Relaxed structures from a DFT study of gaseous SeF5; name: selenium pentafluoride

They can include metastable forms and fragments. An ion may have rearranged or come apart. Learned potentials proposed many of the starting structures.

The neutral form of SeF5 (5 F and 1 Se atoms, doublet), relaxed in ωB97X-D3(BJ):
6
pbc="F F F"
Se -0.088 0.141 -0.2
F -1.268 -1.085 -0.58
F 1.051 -0.622 -1.277
F 1.074 1.396 0.137
F -1.246 0.937 0.831
F 0.477 -0.767 1.09

The cation of SeF5 (5 F and 1 Se atoms, charge +1, singlet), relaxed in ωB97X-D3(BJ):
6
pbc="F F F"
Se 0 0 0
F -1.263 -0.509 -0.918
F 1.06 -0.714 -1.063
F 0.691 1.461 -0.294
F -1.06 0.714 1.063
F 0.571 -0.952 1.211

The anion of SeF5 (5 F and 1 Se atoms, charge -1, singlet), relaxed in ωB97X-D3(BJ):
6
pbc="F F F"
Se 0.205 -0.357 0.014
F -0.656 1.138 -0.046
F -0.68 -0.713 -1.56
F 1.489 0.558 -0.936
F 0.905 0.325 1.575
F -1.263 -0.95 0.954
